Relaxed point defects in Ag2HgSnSe2Te2 (P1)

Each is one defect in a periodic cell, named by the atoms that it adds and removes. Nearby atoms may have rearranged, and its site needn't be the most stable one. Unless it was free, the lattice is the bulk crystal's, which may come from another functional.

One Se vacancy (Ag12Hg6Se11Sn6Te12, charge -2), loosely relaxed in r2SCAN+rVV10:
47
Lattice="9.4104 3.1833 6.166 9.4532 3.0906 -6.1842 0.0133 12.5082 0.0946" pbc="T T T"
Ag 9.551 9.34 -6.02
Se 10.983 4.652 -4.672
Te 8.012 7.512 -4.593
Se 11.238 10.817 -4.642
Te 7.951 13.879 -4.571
Ag 9.471 11.977 -3.2
Hg 6.366 3.163 -3.11
Hg 12.588 15.649 -2.95
Hg 6.639 9.15 -2.909
Hg 13.94 10.436 -2.858
Ag 9.756 6.139 -2.838
Te 11.269 8.242 -1.816
Te 4.578 7.767 -1.566
Te 4.575 13.969 -1.586
Te 10.73 14.002 -1.58
Se 14.101 4.709 -1.501
Se 7.873 4.758 -1.503
Se 7.894 10.929 -1.36
Ag 12.499 6.442 -0.147
Sn 9.445 9.304 -0.058
Sn 3.017 3.071 0.012
Sn 9.226 3.167 0
Sn 2.921 9.374 0.002
Sn 15.134 9.774 0.012
Ag 6.382 12.656 0.018
Ag 6.234 6.193 0.084
Sn 15.542 15.642 0.05
Ag 12.225 13.112 0.492
Se 7.998 7.759 1.42
Te 11.034 4.672 1.482
Se 14.169 7.749 1.497
Te 4.672 10.976 1.494
Te 11.095 10.852 1.603
Se 14.339 13.996 1.609
Se 7.854 14.132 1.625
Te 4.467 4.697 1.659
Ag 6.402 9.29 2.78
Ag 6.206 3.059 3.006
Ag 12.533 15.29 3.007
Ag 12.602 9.01 3.111
Hg 9.402 12.442 3.177
Hg 9.371 6.11 3.264
Se 10.928 7.787 4.71
Te 7.677 10.811 4.712
Se 10.877 14.128 4.713
Te 7.492 4.793 4.782
Ag 9.372 3.28 6.142

One Se vacancy (Ag12Hg6Se11Sn6Te12, charge -1, atomic moments summing to 0.7 μB), loosely relaxed in r2SCAN+rVV10:
47
Lattice="9.4104 3.1833 6.166 9.4532 3.0906 -6.1842 0.0133 12.5082 0.0946" pbc="T T T"
Ag 9.598 9.391 -5.993
Se 10.983 4.685 -4.668
Te 8.026 7.555 -4.604
Se 11.269 10.853 -4.604
Te 7.93 13.903 -4.567
Ag 9.44 11.997 -3.23
Hg 6.334 3.164 -3.105
Hg 6.587 9.171 -2.908
Hg 12.56 15.655 -2.928
Ag 9.74 6.155 -2.813
Hg 13.668 10.587 -2.579
Te 11.206 8.247 -1.849
Te 4.588 7.74 -1.556
Te 4.57 13.982 -1.561
Te 10.743 13.977 -1.576
Se 14.129 4.692 -1.51
Se 7.858 4.751 -1.506
Se 7.886 10.932 -1.382
Ag 12.492 6.45 -0.21
Ag 0.063 0.033 -0.007
Sn 3.018 3.121 0.031
Sn 9.234 3.157 -0.018
Sn 9.396 9.3 -0.044
Sn 2.956 9.385 -0.006
Sn 15.302 9.642 -0.05
Ag 6.38 12.625 0.018
Sn 15.563 15.624 0.036
Ag 6.215 6.155 0.126
Ag 12.279 13.054 0.459
Te 11.033 4.692 1.441
Se 7.949 7.755 1.449
Se 14.154 7.768 1.428
Te 4.677 10.974 1.529
Te 11.107 10.83 1.563
Se 14.327 13.995 1.587
Se 7.863 14.122 1.605
Te 4.451 4.731 1.725
Ag 6.348 9.28 2.843
Ag 6.205 3.059 2.973
Ag 12.523 15.323 2.972
Ag 12.615 9.005 3.094
Hg 9.419 12.425 3.124
Hg 9.382 6.129 3.238
Se 10.934 7.808 4.703
Te 7.727 10.795 4.707
Se 10.911 14.102 4.677
Te 7.584 4.7 4.762

One Te vacancy (Ag12Hg6Se12Sn6Te11, charge -2), relaxed in r2SCAN+rVV10:
47
Lattice="9.4104 3.1833 6.166 9.4532 3.0906 -6.1842 0.0133 12.5082 0.0946" pbc="T T T"
Te 7.927 7.785 -4.8
Se 11.075 10.969 -4.709
Se 11.073 4.806 -4.575
Te 7.893 14.217 -4.58
Ag 9.485 12.387 -3.169
Hg 6.092 3.325 -3.084
Ag 9.344 6.185 -3.095
Hg 6.44 9.349 -3.105
Hg 12.704 9.524 -2.941
Hg 12.744 15.768 -2.943
Te 4.599 7.751 -1.608
Se 7.869 4.691 -1.492
Te 10.961 7.822 -1.524
Se 7.92 11.007 -1.516
Te 10.989 14.073 -1.505
Se 14.19 4.895 -1.427
Se 14.295 10.929 -1.378
Te 4.653 14.01 -1.396
Ag 0.332 6.204 -0.154
Sn 15.822 9.034 -0.172
Sn 2.981 3.204 -0.022
Sn 9.421 3.259 -0.003
Ag 6.511 6.496 -0.016
Sn 3.114 9.424 0.048
Sn 9.313 9.452 0.027
Sn 15.697 15.762 0.017
Ag 6.482 12.56 0.093
Ag 12.795 12.609 0.054
Ag 12.635 6.41 0.27
Ag 0.548 12.319 0.32
Te 4.757 4.767 1.477
Se 14.265 14.26 1.531
Se 8.103 7.832 1.574
Te 11.128 10.926 1.559
Se 7.989 14.171 1.556
Te 10.779 4.913 1.71
Se 14.032 8.148 1.685
Te 4.839 10.909 1.66
Ag 6.221 2.9 2.919
Ag 12.593 15.726 2.895
Ag 6.393 9.041 3.082
Hg 9.548 12.597 3.151
Hg 7.916 5.186 3.306
Ag 12.176 9.084 3.407
Se 10.654 7.36 4.581
Te 7.79 10.977 4.629
Se 11.176 14.174 4.637

One Ag vacancy (Ag11Hg6Se12Sn6Te12, charge -1), loosely relaxed in r2SCAN+rVV10:
47
Lattice="9.4104 3.1833 6.166 9.4532 3.0906 -6.1842 0.0133 12.5082 0.0946" pbc="T T T"
Se 11.036 4.658 -4.748
Te 7.961 7.716 -4.633
Se 11.117 10.96 -4.603
Te 7.953 14.024 -4.607
Ag 9.499 5.965 -3.087
Hg 12.787 9.357 -3.13
Ag 9.423 12.237 -3.064
Hg 6.349 3.128 -3.049
Hg 6.355 9.343 -3.003
Hg 12.709 15.745 -2.931
Se 14.316 4.803 -1.616
Te 10.927 7.824 -1.579
Se 7.848 4.725 -1.46
Te 4.612 7.734 -1.468
Te 4.621 14.021 -1.454
Te 10.897 14.069 -1.541
Se 7.825 10.97 -1.4
Se 14.13 10.981 -1.427
Ag 12.77 6.315 -0.099
Sn 3.038 3.193 0.05
Sn 9.309 3.175 0.008
Sn 9.295 9.395 0.037
Sn 15.622 9.4 -0.035
Ag 0.119 6.367 0.051
Sn 3.023 9.449 0.06
Ag 12.663 12.646 0.054
Sn 15.561 15.706 0.05
Ag 6.305 6.239 0.168
Ag 6.512 12.737 0.167
Te 11.092 4.719 1.494
Se 14.185 7.904 1.507
Se 7.935 7.83 1.555
Te 4.791 10.959 1.584
Te 11.014 10.958 1.579
Se 14.192 14.151 1.597
Te 4.885 4.399 1.72
Se 7.798 14.426 1.73
Ag 6.281 9.147 3.089
Ag 12.542 9.183 3.092
Hg 9.33 12.659 3.056
Ag 12.521 15.434 3.177
Hg 9.438 6.142 3.266
Te 7.447 4.58 4.401
Se 10.946 7.851 4.708
Te 7.723 10.956 4.663
Se 10.917 14.116 4.771
Ag 9.358 3.399 6.01

One Hg vacancy (Ag12Hg5Se12Sn6Te12, charge -2), relaxed in r2SCAN+rVV10:
47
Lattice="9.4104 3.1833 6.166 9.4532 3.0906 -6.1842 0.0133 12.5082 0.0946" pbc="T T T"
Se 11.037 4.706 -4.649
Te 7.994 7.71 -4.591
Se 11.293 10.858 -4.546
Te 7.951 13.945 -4.516
Hg 6.358 3.189 -3.064
Ag 9.536 12.091 -3.132
Hg 6.395 9.364 -2.989
Hg 12.667 15.644 -2.981
Ag 9.608 6.086 -2.88
Te 11.095 8.141 -1.831
Te 4.591 1.563 -1.557
Se 14.018 10.695 -1.587
Se 14.152 4.751 -1.504
Te 4.621 7.77 -1.501
Te 10.878 14.006 -1.514
Se 7.83 4.772 -1.418
Se 7.878 10.953 -1.397
Ag 12.548 6.505 -0.179
Ag 12.797 12.49 -0.091
Ag 0.093 0.06 0.023
Sn 9.315 3.189 -0.016
Sn 9.345 9.27 -0.048
Sn 15.574 9.497 -0.006
Sn 3.055 3.214 0.111
Ag 0.155 6.451 0.131
Sn 2.962 9.396 0.075
Ag 6.417 12.635 0.077
Sn 15.585 15.689 0.061
Ag 6.22 6.199 0.229
Te 11.09 4.736 1.47
Se 14.182 7.885 1.485
Te 11.042 10.903 1.503
Se 14.184 14.095 1.529
Se 7.874 7.863 1.555
Te 4.792 10.901 1.574
Se 7.897 14.205 1.618
Te 4.362 4.875 1.833
Ag 6.14 3.102 2.899
Ag 12.544 9.176 3.094
Hg 9.471 12.503 3.144
Ag 12.587 15.447 3.109
Hg 9.456 6.295 3.156
Ag 6.17 9.068 3.209
Te 7.709 4.668 4.643
Se 10.957 7.87 4.747
Te 7.703 10.919 4.664
Se 10.962 14.137 4.719

One Sn vacancy (Ag12Hg6Se12Sn5Te12, charge -4), loosely relaxed in r2SCAN+rVV10:
47
Lattice="9.4104 3.1833 6.166 9.4532 3.0906 -6.1842 0.0133 12.5082 0.0946" pbc="T T T"
Se 11.194 4.94 -4.893
Te 7.973 14.049 -4.696
Te 7.987 7.735 -4.61
Se 11.151 10.948 -4.556
Hg 12.188 15.776 -3.178
Ag 9.575 5.847 -3.138
Hg 13.247 9.316 -3.127
Ag 9.434 12.295 -3.107
Hg 6.331 9.335 -3.017
Hg 6.295 2.634 -2.867
Te 10.958 7.865 -1.666
Se 14.073 4.668 -1.572
Se 7.906 4.588 -1.546
Te 4.571 7.74 -1.526
Se 7.83 10.982 -1.439
Te 10.921 13.983 -1.412
Se 14.216 11.006 -1.335
Te 4.365 1.849 -1.187
Ag 0.347 6.269 -0.077
Ag 6.216 12.61 -0.06
Ag 0.14 0.312 0.043
Sn 9.328 3.181 0.049
Ag 12.618 6.332 0.003
Sn 9.313 9.368 -0.037
Sn 15.552 15.705 0.005
Ag 6.268 5.99 0.099
Sn 15.639 9.338 0.071
Sn 3.015 9.408 0.09
Ag 12.713 12.594 0.186
Te 4.388 4.376 1.191
Se 7.753 7.833 1.363
Se 14.237 7.804 1.55
Te 11.006 10.864 1.617
Se 7.838 14.139 1.579
Se 14.175 14.241 1.642
Te 10.964 4.717 1.653
Te 4.687 10.936 1.689
Ag 6.084 3.122 2.913
Ag 12.505 9.008 3.12
Ag 6.339 9.202 3.12
Hg 9.433 6.778 3.204
Hg 9.464 12.657 3.17
Ag 12.76 15.692 3.372
Te 7.717 4.748 4.495
Te 7.804 10.939 4.734
Se 11.118 7.704 4.844
Se 11.006 14.179 4.778

One Sn vacancy (Ag12Hg6Se12Sn5Te12, charge -3, atomic moments summing to 0.7 μB), relaxed in r2SCAN+rVV10:
47
Lattice="9.4104 3.1833 6.166 9.4532 3.0906 -6.1842 0.0133 12.5082 0.0946" pbc="T T T"
Se 11.189 4.924 -4.824
Te 7.991 7.719 -4.6
Se 11.143 10.922 -4.553
Te 7.984 14.057 -4.649
Ag 9.546 5.834 -3.103
Hg 13.154 9.241 -3.134
Ag 9.434 12.264 -3.094
Hg 12.333 15.809 -3.133
Hg 6.359 9.327 -2.998
Hg 6.252 2.694 -2.871
Se 14.121 4.698 -1.56
Te 10.928 7.847 -1.649
Se 7.857 4.615 -1.502
Te 4.573 7.724 -1.506
Te 10.919 14.001 -1.452
Se 7.829 10.981 -1.419
Se 14.18 10.974 -1.38
Te 4.327 1.814 -1.218
Ag 6.226 12.649 -0.073
Ag 0.155 0.299 0.035
Sn 9.329 3.182 0.043
Ag 0.297 6.252 -0.024
Ag 12.634 6.357 -0.007
Sn 9.302 9.37 -0.011
Sn 15.638 9.364 0.043
Sn 15.587 15.708 0.031
Ag 6.231 6.043 0.129
Sn 3.007 9.398 0.106
Ag 12.738 12.643 0.128
Te 4.353 4.335 1.17
Se 7.768 7.827 1.403
Se 14.245 7.832 1.539
Te 11.012 4.703 1.628
Te 11.02 10.922 1.576
Se 7.847 14.139 1.579
Se 14.202 14.217 1.645
Te 4.713 10.951 1.65
Ag 6.089 3.135 2.891
Ag 12.504 9.087 3.056
Ag 6.303 9.197 3.108
Hg 9.477 6.666 3.2
Hg 9.46 12.639 3.188
Ag 12.743 15.639 3.347
Te 7.732 4.725 4.509
Te 7.793 10.922 4.727
Se 11.113 7.787 4.774
Se 11.009 14.172 4.789

One interstitial Se atom (Ag12Hg6Se13Sn6Te12, charge -2), relaxed in r2SCAN+rVV10:
49
Lattice="9.4104 3.1833 6.166 9.4532 3.0906 -6.1842 0.0133 12.5082 0.0946" pbc="T T T"
Se 10.654 4.705 -5.166
Te 8.038 7.636 -4.525
Se 11.129 10.961 -4.546
Te 7.959 13.749 -4.49
Hg 12.149 15.97 -3.169
Hg 6.44 9.469 -3.114
Hg 6.718 3.072 -2.962
Ag 9.627 5.879 -3.015
Hg 12.626 9.218 -2.983
Ag 9.487 12.127 -2.865
Se 13.672 5.37 -2.428
Se 15.495 16.022 -1.823
Te 4.586 7.852 -1.644
Te 10.988 14.075 -1.558
Se 14.221 10.865 -1.491
Te 4.685 13.986 -1.528
Te 10.96 7.689 -1.377
Se 7.983 4.691 -1.328
Se 7.781 10.943 -1.285
Te 17.153 13.9 -1.015
Ag 6.565 6.632 -0.221
Sn 2.966 3.078 -0.135
Ag 12.922 12.693 -0.129
Ag 13.019 6.214 0.047
Sn 3.122 9.432 0.141
Sn 9.283 9.379 0.081
Sn 15.651 9.383 0.054
Ag 0.417 6.094 0.17
Sn 9.39 15.536 0.194
Ag 6.311 12.626 0.303
Sn 14.714 16.536 0.608
Te 4.585 4.99 1.068
Te 11.1 11.036 1.379
Te 11.081 4.637 1.565
Se 7.909 7.871 1.623
Se 14.222 14.092 1.599
Se 14.337 7.889 1.658
Se 8.078 13.993 1.719
Te 4.656 10.995 1.838
Ag 6.26 3.204 2.204
Ag 12.5 9.254 2.946
Hg 9.324 6.041 3.248
Ag 6.444 9.335 3.238
Ag 12.556 15.285 3.202
Hg 9.57 11.822 3.54
Te 7.419 4.485 4.48
Se 10.96 7.786 4.501
Se 10.961 13.917 4.74
Ag 9.184 15.38 6.014

One interstitial Se atom (Ag12Hg6Se13Sn6Te12, charge -1, atomic moments summing to 0.7 μB), loosely relaxed in r2SCAN+rVV10:
49
Lattice="9.4104 3.1833 6.166 9.4532 3.0906 -6.1842 0.0133 12.5082 0.0946" pbc="T T T"
Se 10.71 4.723 -5.098
Te 7.943 7.7 -4.512
Se 11.116 10.936 -4.5
Te 7.906 13.853 -4.454
Hg 12.315 16.007 -3.153
Ag 9.597 5.978 -3.057
Hg 6.349 9.54 -3.068
Hg 12.637 9.181 -2.953
Hg 6.602 3.101 -2.861
Ag 9.441 12.151 -2.92
Se 13.669 5.46 -2.301
Se 15.714 15.824 -1.859
Te 4.55 7.85 -1.662
Te 10.953 14.123 -1.663
Se 14.184 10.861 -1.467
Te 4.63 13.977 -1.499
Se 7.99 4.725 -1.353
Te 11.008 7.624 -1.344
Se 7.79 10.955 -1.302
Ag 6.502 6.608 -0.232
Ag 12.879 12.778 -0.215
Sn 2.943 3.117 -0.127
Sn 9.308 9.357 0.038
Sn 15.629 9.369 0.053
Sn 9.399 15.561 0.149
Ag 12.955 6.046 0.169
Sn 3.079 9.398 0.15
Ag 0.466 6.008 0.271
Ag 6.34 12.662 0.296
Sn 14.816 16.495 0.449
Te 4.632 4.922 1.136
Te 11.125 11.039 1.306
Se 14.155 14.168 1.546
Te 11.075 4.583 1.64
Se 14.312 7.833 1.629
Se 7.889 7.875 1.566
Se 8.127 13.994 1.694
Te 4.667 10.979 1.782
Ag 6.286 3.13 2.31
Ag 12.52 9.259 2.873
Hg 9.33 6.163 3.202
Ag 6.376 9.256 3.201
Ag 12.534 15.218 3.279
Hg 9.656 11.816 3.49
Te 7.479 4.548 4.47
Se 10.981 7.849 4.491
Se 10.896 13.912 4.798
Te 7.761 10.719 5.094
Ag 9.181 15.467 6.069

One interstitial Te atom (Ag12Hg6Se12Sn6Te13, charge -2), loosely relaxed in r2SCAN+rVV10:
49
Lattice="9.4104 3.1833 6.166 9.4532 3.0906 -6.1842 0.0133 12.5082 0.0946" pbc="T T T"
Se 10.641 4.698 -5.216
Te 8.058 7.652 -4.542
Se 11.153 11.011 -4.542
Te 7.926 13.743 -4.486
Hg 12.118 16.005 -3.206
Ag 9.678 5.916 -3.058
Hg 6.438 9.41 -3.081
Hg 6.707 3.107 -2.981
Hg 12.608 9.235 -3.026
Ag 9.46 12.112 -2.886
Se 13.614 5.442 -2.468
Te 15.592 16.035 -1.902
Te 4.561 7.847 -1.633
Te 10.98 14.089 -1.617
Se 14.196 10.854 -1.479
Te 4.714 13.971 -1.528
Se 8.011 4.728 -1.386
Te 10.977 7.713 -1.382
Se 7.761 10.952 -1.29
Te 17.267 13.807 -0.986
Ag 6.594 6.649 -0.275
Sn 2.977 3.058 -0.16
Ag 12.889 12.72 -0.164
Ag 13.075 6.235 0.018
Sn 15.663 9.396 0.049
Sn 9.275 9.392 0.062
Sn 9.411 15.579 0.14
Ag 0.566 6.044 0.197
Sn 3.186 9.514 0.186
Ag 6.373 12.676 0.323
Sn 14.65 16.493 0.716
Te 4.559 5.02 1.004
Te 11.078 11.06 1.355
Te 11.092 4.68 1.521
Se 7.894 7.883 1.598
Se 14.205 14.03 1.618
Se 14.337 7.91 1.655
Se 8.123 14.082 1.717
Te 4.742 11.064 1.934
Ag 6.247 3.258 2.135
Ag 12.483 9.277 2.921
Hg 9.298 6.033 3.196
Ag 12.536 15.329 3.176
Ag 6.459 9.272 3.296
Hg 9.667 11.835 3.604
Te 7.403 4.481 4.462
Se 10.979 7.749 4.458
Se 10.984 13.948 4.751
Ag 9.142 15.356 5.994

One interstitial Te atom (Ag12Hg6Se12Sn6Te13, charge -1, atomic moments summing to 0.7 μB), loosely relaxed in r2SCAN+rVV10:
49
Lattice="9.4104 3.1833 6.166 9.4532 3.0906 -6.1842 0.0133 12.5082 0.0946" pbc="T T T"
Se 10.677 4.725 -5.197
Te 7.965 7.719 -4.545
Se 11.137 10.96 -4.516
Te 7.895 13.832 -4.421
Hg 12.218 15.994 -3.256
Ag 9.655 6.01 -3.142
Hg 12.639 9.239 -2.979
Hg 6.376 9.465 -3.014
Hg 6.601 3.153 -2.889
Ag 9.459 12.128 -2.922
Se 13.596 5.469 -2.393
Te 15.687 15.972 -1.954
Te 10.955 14.119 -1.672
Te 4.538 7.832 -1.647
Te 4.69 13.967 -1.498
Se 8.029 4.785 -1.426
Te 11.022 7.647 -1.375
Se 14.181 10.873 -1.449
Se 7.808 10.946 -1.305
Ag 6.54 6.611 -0.257
Sn 2.977 3.103 -0.162
Ag 12.847 12.774 -0.196
Sn 9.321 9.358 0.046
Sn 15.65 9.38 0.04
Ag 12.978 6.042 0.09
Sn 9.402 15.614 0.095
Ag 0.548 6.006 0.232
Sn 3.139 9.451 0.187
Ag 6.401 12.656 0.308
Sn 14.76 16.447 0.61
Te 4.599 4.983 1.077
Te 11.109 11.055 1.321
Te 11.097 4.599 1.607
Se 14.308 7.833 1.59
Se 7.878 7.891 1.563
Se 14.137 14.097 1.609
Se 8.143 14.09 1.675
Te 4.736 11.008 1.865
Ag 6.272 3.227 2.247
Ag 12.529 9.263 2.856
Hg 9.341 6.173 3.152
Ag 6.429 9.221 3.285
Ag 12.526 15.258 3.299
Hg 9.715 11.846 3.552
Te 7.485 4.563 4.438
Se 11.013 7.82 4.457
Se 10.922 13.935 4.826
Te 7.85 10.693 5.13
Ag 9.115 15.428 6.038

One interstitial Ag atom (Ag13Hg6Se12Sn6Te12, charge +1), loosely relaxed in r2SCAN+rVV10:
49
Lattice="9.4104 3.1833 6.166 9.4532 3.0906 -6.1842 0.0133 12.5082 0.0946" pbc="T T T"
Ag 9.473 15.52 -6.054
Se 11.026 4.621 -4.708
Te 8.009 7.809 -4.656
Se 11.289 10.922 -4.621
Te 7.685 14.055 -4.433
Ag 9.44 5.971 -3.197
Ag 9.469 12.224 -3.235
Hg 6.428 9.393 -3.002
Hg 12.618 15.618 -2.981
Hg 6.142 3.365 -2.802
Hg 12.783 9.168 -2.825
Te 4.644 7.764 -1.601
Te 10.834 14.006 -1.561
Se 14.048 4.751 -1.525
Te 10.811 7.745 -1.549
Se 7.9 11.013 -1.468
Se 7.899 4.78 -1.448
Se 14.121 10.959 -1.401
Te 4.578 13.994 -1.414
Sn 9.333 3.178 -0.015
Ag 6.416 6.422 0.013
Ag 12.655 6.398 0.006
Ag 0.102 6.509 0.006
Sn 9.292 9.449 0.033
Sn 15.65 9.458 0.039
Ag 12.611 12.639 0.018
Sn 2.959 3.145 0.052
Sn 3.206 9.436 0.058
Ag 6.494 12.634 0.066
Ag 18.806 15.632 0.069
Sn 15.464 15.704 0.053
Te 4.786 4.669 1.485
Te 11.063 4.699 1.527
Se 7.956 7.862 1.548
Se 14.181 7.924 1.5
Se 14.183 14.064 1.543
Te 11.097 10.888 1.565
Te 4.881 10.977 1.624
Se 7.916 14.196 1.611
Ag 6.188 8.987 3.021
Ag 12.643 15.477 3.049
Ag 6.224 2.936 3.073
Ag 12.536 9.113 3.129
Hg 9.504 12.571 3.066
Hg 9.485 6.271 3.203
Te 7.713 4.665 4.636
Te 7.597 10.98 4.562
Se 11.074 14.137 4.748
Se 10.933 7.89 4.756

One interstitial Hg atom (Ag12Hg7Se12Sn6Te12, charge +2), loosely relaxed in r2SCAN+rVV10:
49
Lattice="9.4104 3.1833 6.166 9.4532 3.0906 -6.1842 0.0133 12.5082 0.0946" pbc="T T T"
Se 11.141 4.795 -4.656
Te 8.016 7.78 -4.683
Se 10.913 11.145 -4.734
Te 8.166 14.137 -4.46
Hg 12.096 9.186 -3.467
Hg 13.022 15.928 -3.235
Ag 9.423 5.989 -3.097
Hg 6.447 3.114 -2.938
Hg 6.55 9.261 -2.852
Ag 9.601 12.398 -2.831
Te 4.61 7.778 -1.565
Te 11.087 14.415 -1.598
Te 10.839 7.724 -1.469
Se 14.03 10.588 -1.541
Te 4.635 13.997 -1.52
Se 7.835 4.783 -1.418
Se 14.219 4.846 -1.445
Se 7.948 10.981 -1.393
Ag 11.461 11.874 -0.769
Sn 3.072 3.179 -0.055
Hg 14.109 12.73 -0.126
Ag 0.278 0.136 0
Sn 9.305 3.234 0.012
Ag 12.727 6.425 0.039
Sn 3.053 9.475 -0.014
Ag 6.418 12.596 0.037
Sn 15.862 15.951 0.045
Ag 6.385 6.428 0.067
Sn 15.708 9.296 0.074
Sn 9.227 9.343 0.152
Te 4.751 4.722 1.533
Te 11.069 4.751 1.498
Se 7.886 14.168 1.541
Se 14.293 7.816 1.577
Te 4.872 10.852 1.572
Se 7.774 7.916 1.695
Te 11.06 10.793 1.665
Se 14.509 14.401 1.686
Ag 6.303 2.995 3.022
Hg 9.518 12.661 3.04
Hg 9.452 6.326 3.115
Ag 12.68 9.067 3.119
Ag 12.542 15.469 3.061
Ag 6.149 9.192 3.397
Te 7.822 4.641 4.627
Te 7.755 11.066 4.6
Se 10.99 7.886 4.69
Se 10.996 14.169 4.686
Ag 9.535 9.566 6.089

One interstitial Sn atom (Ag12Hg6Se12Sn7Te12, charge +4), loosely relaxed in r2SCAN+rVV10:
49
Lattice="9.4104 3.1833 6.166 9.4532 3.0906 -6.1842 0.0133 12.5082 0.0946" pbc="T T T"
Ag 9.482 3.171 -6.149
Se 11.211 11.023 -4.765
Te 8.034 7.898 -4.653
Se 11.053 4.577 -4.628
Te 7.638 13.994 -4.513
Ag 9.381 5.974 -3.314
Ag 9.419 12.277 -3.155
Hg 6.493 9.492 -2.982
Hg 12.546 15.5 -2.94
Hg 12.829 9.033 -2.661
Hg 5.945 3.421 -2.604
Te 10.763 7.651 -1.56
Te 4.746 7.76 -1.635
Se 13.92 4.685 -1.473
Se 7.895 4.787 -1.55
Te 10.821 13.931 -1.463
Se 7.957 11.003 -1.373
Se 14.152 10.957 -1.413
Te 4.621 13.88 -1.34
Sn 9.349 3.284 -0.082
Ag 6.565 6.458 -0.05
Ag 12.64 6.463 0.047
Sn 2.951 3.063 0.072
Sn 0.019 9.389 0.066
Sn 9.345 9.38 0.083
Sn 3.504 9.482 0.109
Sn 15.709 9.516 0.065
Ag 12.524 12.414 0.079
Ag 6.706 12.728 0.111
Sn 15.276 15.606 0.077
Te 4.706 4.804 1.369
Te 11.076 4.726 1.523
Se 14.264 7.892 1.484
Se 7.947 7.865 1.612
Se 14.071 13.947 1.579
Te 5.038 11.117 1.732
Se 7.775 14.565 1.68
Te 11.129 10.717 1.76
Hg 9.438 12.721 2.096
Ag 12.628 15.546 3.041
Ag 6.236 9.074 3.088
Ag 5.863 3.135 3.161
Hg 9.374 6.151 3.171
Ag 12.742 8.913 3.276
Te 7.665 11.165 4.516
Te 7.642 4.621 4.653
Se 10.958 7.73 4.678
Se 11.123 14.029 4.888
Ag 9.509 9.48 5.94

One interstitial Sn atom (Ag12Hg6Se12Sn7Te12, charge +2), loosely relaxed in r2SCAN+rVV10:
49
Lattice="9.4104 3.1833 6.166 9.4532 3.0906 -6.1842 0.0133 12.5082 0.0946" pbc="T T T"
Ag 9.416 9.57 -6.089
Se 11.231 4.825 -4.844
Te 8.002 7.704 -4.618
Se 11.146 10.843 -4.627
Te 8.053 14.075 -4.584
Ag 9.367 12.057 -3.27
Ag 9.573 5.917 -3.19
Hg 6.319 9.267 -3.062
Hg 6.5 3.143 -3.01
Hg 12.7 9.334 -2.897
Hg 12.798 15.16 -2.387
Te 4.528 1.681 -1.59
Te 4.525 7.734 -1.601
Se 7.927 4.782 -1.483
Te 10.869 7.751 -1.548
Se 7.82 10.905 -1.525
Te 10.635 13.881 -1.507
Se 14.04 4.731 -1.364
Se 14.113 11.008 -1.389
Sn 2.816 3.523 -0.244
Ag 6.399 6.415 -0.084
Ag 0.161 0.208 -0.039
Sn 9.309 3.226 0.022
Sn 2.949 9.344 0.009
Sn 9.322 9.461 -0.005
Ag 12.671 12.761 0.029
Sn 15.573 9.458 0.057
Ag 6.586 12.435 0.131
Sn 15.655 15.756 0.141
Ag 12.589 6.448 0.15
Te 4.733 4.766 1.421
Se 7.885 7.91 1.451
Te 11.072 10.992 1.502
Te 11.117 4.593 1.6
Se 14.257 7.853 1.571
Te 4.744 10.752 1.627
Sn 4.66 13.918 1.619
Se 7.904 14.194 1.636
Se 14.24 14.17 1.575
Hg 9.424 6.306 2.968
Ag 12.522 9.157 2.952
Ag 6.26 3.025 3.211
Ag 6.339 9.019 3.169
Hg 9.499 12.478 3.218
Ag 12.653 15.33 3.251
Se 10.702 8.125 4.515
Te 7.735 4.782 4.62
Te 7.622 11.002 4.63
Se 10.932 14.128 4.772

One interstitial Sn atom (Ag12Hg6Se12Sn7Te12, charge +3, atomic moments summing to 0.7 μB), relaxed in r2SCAN+rVV10:
49
Lattice="9.4104 3.1833 6.166 9.4532 3.0906 -6.1842 0.0133 12.5082 0.0946" pbc="T T T"
Ag 9.477 15.587 -6.013
Te 8.032 7.888 -4.675
Se 11.299 10.994 -4.702
Se 11.05 4.565 -4.638
Te 7.577 14.056 -4.412
Ag 9.408 5.99 -3.311
Ag 9.45 12.292 -3.209
Hg 6.511 9.473 -2.971
Hg 12.586 15.493 -2.956
Hg 12.815 9.055 -2.764
Hg 6.008 3.466 -2.643
Te 10.79 7.674 -1.569
Te 4.736 7.771 -1.633
Se 13.928 4.675 -1.459
Se 7.924 4.821 -1.514
Te 10.837 13.94 -1.468
Se 14.111 10.937 -1.428
Se 7.973 11.028 -1.405
Te 4.603 13.934 -1.407
Sn 9.352 3.26 -0.059
Ag 6.498 6.444 -0.015
Ag 12.654 6.46 0.039
Sn 2.947 3.059 0.07
Sn 9.347 9.393 0.054
Sn 3.435 9.486 0.067
Sn 15.675 9.513 0.052
Ag 12.552 12.456 0.093
Ag 6.631 12.725 0.066
Sn 15.348 15.634 0.083
Te 4.754 4.715 1.397
Te 11.083 4.723 1.526
Se 14.22 7.936 1.493
Se 7.959 7.86 1.583
Se 14.132 13.961 1.566
Te 11.109 10.76 1.736
Te 5.017 11.069 1.675
Se 7.762 14.508 1.654
Hg 9.314 12.636 2.334
Ag 6.194 8.996 3.043
Ag 12.654 15.506 3.002
Ag 5.941 3.082 3.228
Hg 9.405 6.176 3.18
Ag 12.675 8.972 3.276
Te 7.585 11.05 4.506
Te 7.675 4.634 4.68
Se 10.938 7.766 4.725
Se 11.169 14.099 4.805
Ag 9.544 9.573 6.024
Sn 9.419 12.592 6.205
